Relaxed surfaces of Na9RhSi6O18 (R3)

Miller indices refer to the conventional cell with roughly a = 10.2 Å, c = 13.1 Å. A slab's termination, or an adsorbate's site, needn't be the most stable one. Unless it was free, the lattice is the bulk crystal's, which may come from another functional.

A (10-11) slab (18 Na, 36 O, 2 Rh and 12 Si atoms), relaxed in r2SCAN+rVV10 with the first 27 atoms held:
68
Lattice="7.2979 0 0 -0.1129 7.297 0 0 0 29.4147" pbc="T T F"
Na 2.859 4.37 11.633
O 3.488 2.4 12.646
Si 1.853 2.057 12.712
Si 5.157 5.465 12.658
Si 5.103 2.334 12.789
O 6.4 6.376 12.883
O 1.21 3.49 12.973
O 5.593 3.886 12.958
Na 1.295 5.911 13.15
O 3.715 5.736 13.275
O 1.633 0.81 13.619
O 5.395 1.671 14.259
Na 3.527 0.196 14.656
Na 7.101 0.194 14.706
Na 7.096 3.768 14.709
Na 3.363 3.871 14.71
O 0.796 5.677 15.339
O 0.201 1.906 16.19
O 5.385 4.15 16.188
O 3.273 5.765 16.184
O 3.119 1.701 16.338
Rh 5.357 1.911 16.397
O 5.485 7.07 16.396
Si 1.687 5.472 16.6
Si 4.818 5.604 16.699
Si 1.657 2.22 16.875
O 1.773 3.838 16.943
Na 0.001 7.131 7.541
Na 3.66 3.416 7.701
O 1.18 5.411 7.683
O 3.554 5.433 8.702
O 0.378 1.619 8.866
O 3.268 1.565 9.045
O 5.656 3.921 9.039
Si 1.918 5.276 9.055
O 5.725 6.852 9.085
Rh 5.615 1.742 9.32
Si 5.02 5.402 9.406
Si 1.8 2.064 9.573
O 1.871 3.682 9.598
O 1.589 6.026 10.436
Na 7.247 0.012 11.003
Na 3.48 0.102 11.034
O 4.798 5.401 11.018
O 1.583 1.616 11.128
Na 7.168 3.854 11.061
O 5.718 1.682 11.423
O 1.386 6.112 18.026
Na 3.37 0.247 18.331
Na 7.013 0.174 18.314
O 4.747 5.544 18.332
O 1.413 1.684 18.424
O 5.626 1.99 18.405
Na 7.054 4.039 18.424
Na 2.744 4.569 19.016
O 3.409 2.476 19.613
Si 5.009 2.445 19.854
Si 1.825 2.2 19.961
Si 5.072 5.562 19.997
O 5.466 3.972 20.217
O 6.384 6.388 20.249
O 1.112 3.595 20.256
O 3.649 5.946 20.602
Na 1.215 6.114 20.582
O 1.656 1.079 21.072
O 5.405 1.559 21.099
Na 3.691 0.451 21.807
Na 7.217 2.452 21.847

A (10-11) slab (18 Na, 36 O, 2 Rh and 12 Si atoms), relaxed in r2SCAN+rVV10 with the first 25 atoms held:
68
Lattice="7.2979 0 0 -0.1129 7.297 0 0 0 28.772" pbc="T T F"
O 5.645 1.775 11.79
Na 2.859 4.37 12.08
O 3.488 2.4 13.093
Si 5.157 5.465 13.105
Si 1.853 2.057 13.159
Si 5.103 2.334 13.235
O 6.4 6.376 13.33
O 1.21 3.49 13.42
O 5.593 3.886 13.405
Na 1.295 5.911 13.597
O 3.715 5.736 13.722
O 1.633 0.81 14.066
O 5.395 1.671 14.706
Na 3.527 0.196 15.103
Na 7.101 0.194 15.153
Na 7.096 3.768 15.155
Na 3.363 3.871 15.156
O 0.796 5.677 15.786
O 0.201 1.906 16.637
O 5.385 4.15 16.635
O 3.273 5.765 16.63
O 3.119 1.701 16.785
Rh 5.357 1.911 16.844
O 5.485 7.07 16.842
Si 1.687 5.472 17.046
O 5.561 1.741 7.602
Na 3.987 0.098 7.926
Na 7.242 3.485 7.884
Na 7.16 7.277 7.856
Na 3.959 3.301 8.025
O 1.171 5.466 8.077
O 3.586 5.38 9.033
O 0.484 1.642 9.207
O 3.278 1.564 9.447
O 5.68 6.841 9.446
O 5.769 3.999 9.458
Si 1.945 5.288 9.457
Rh 5.64 1.74 9.577
Si 5.041 5.403 9.846
Si 1.836 2.068 10
O 1.847 3.705 9.98
O 1.67 6.112 10.789
O 4.774 5.413 11.44
Na 7.215 0.068 11.451
Na 3.555 0.184 11.602
O 1.591 1.652 11.551
Na 7.102 3.706 11.558
Si 4.806 5.6 17.2
Si 1.652 2.23 17.367
O 1.791 3.853 17.43
O 1.322 6.138 18.439
O 4.719 5.38 18.831
Na 7.066 0.241 18.892
O 1.442 1.792 18.929
O 5.572 2.063 18.879
Na 7.126 4.384 19.098
Na 3.021 0.118 19.383
Na 2.564 4.674 19.592
Si 4.799 2.719 20.065
O 3.368 2.267 20.452
Si 5.006 5.607 20.526
Si 1.625 2.189 20.562
O 6.368 6.349 20.672
O 1.1 3.65 20.805
O 5.381 3.945 20.841
O 3.584 5.999 21.059
O 1.32 0.895 21.368
Na 1.081 6.023 21.753

A (01-12) slab (18 Na, 36 O, 2 Rh and 12 Si atoms), relaxed in r2SCAN+rVV10 with the first 29 atoms held:
68
Lattice="7.2979 0 0 0 10.2406 0 0 0 25.1611" pbc="T T F"
O 1.633 6.327 10.881
O 3.386 2.857 11.012
Si 1.8 2.354 11.095
Si 1.853 7.849 11.133
Na 7.096 0.002 11.248
Na 7.101 5.12 11.205
Na 3.527 5.157 11.171
Si 4.931 2.376 11.259
O 3.488 8.136 11.331
Si 5.103 7.988 11.384
O 5.395 6.475 11.944
Na 2.859 0 12.024
O 5.597 3.621 12.091
O 4.839 1.141 12.309
O 1.21 8.668 12.337
O 1.507 1.785 12.552
O 5.593 8.956 12.609
O 3.119 5.015 13.424
Si 5.157 0.038 13.524
O 0.201 5.265 13.466
Rh 5.357 5.12 13.615
Na 7.044 2.577 13.716
Na 3.366 2.54 13.83
Na 7.096 7.627 13.754
Na 3.363 7.698 13.828
O 3.715 10.029 14.149
Na 1.295 0 14.186
Si 1.657 4.997 14.171
O 6.4 0.516 14.33
O 5.23 3.498 7.46
Si 5.276 4.921 8.104
O 0.314 0.091 8.274
O 6.673 5.628 8.304
O 3.236 10.163 8.299
Na 7.092 2.496 8.449
Na 3.698 2.259 8.489
Na 7.161 7.768 8.45
O 3.927 5.588 8.608
Na 3.728 7.822 8.751
Rh 5.473 10.203 8.802
Na 1.595 5.172 8.975
Si 1.764 10.103 8.998
O 1.615 8.579 9.629
O 5.561 1.87 9.875
O 5.695 8.396 9.936
O 1.829 0.905 10.234
O 0.999 3.385 10.194
O 5.272 6.694 14.761
O 1.524 3.531 14.892
O 5.311 3.677 14.936
O 1.788 6.168 15.278
O 1.276 8.644 15.743
O 1.524 1.326 16.265
Si 1.74 2.882 16.425
Si 4.973 6.895 16.366
Si 1.904 7.348 16.425
O 3.556 7.7 16.407
Na 3.129 10.029 16.39
Si 4.896 3.756 16.518
Na 7.039 10.047 16.614
O 3.366 3.206 16.703
O 4.799 5.355 17.003
O 6.1 7.699 17.106
O 5.853 2.907 17.455
O 1.008 3.78 17.531
O 1.593 6.8 17.874
Na 7.045 5.597 17.964
Na 2.772 5.001 18.311
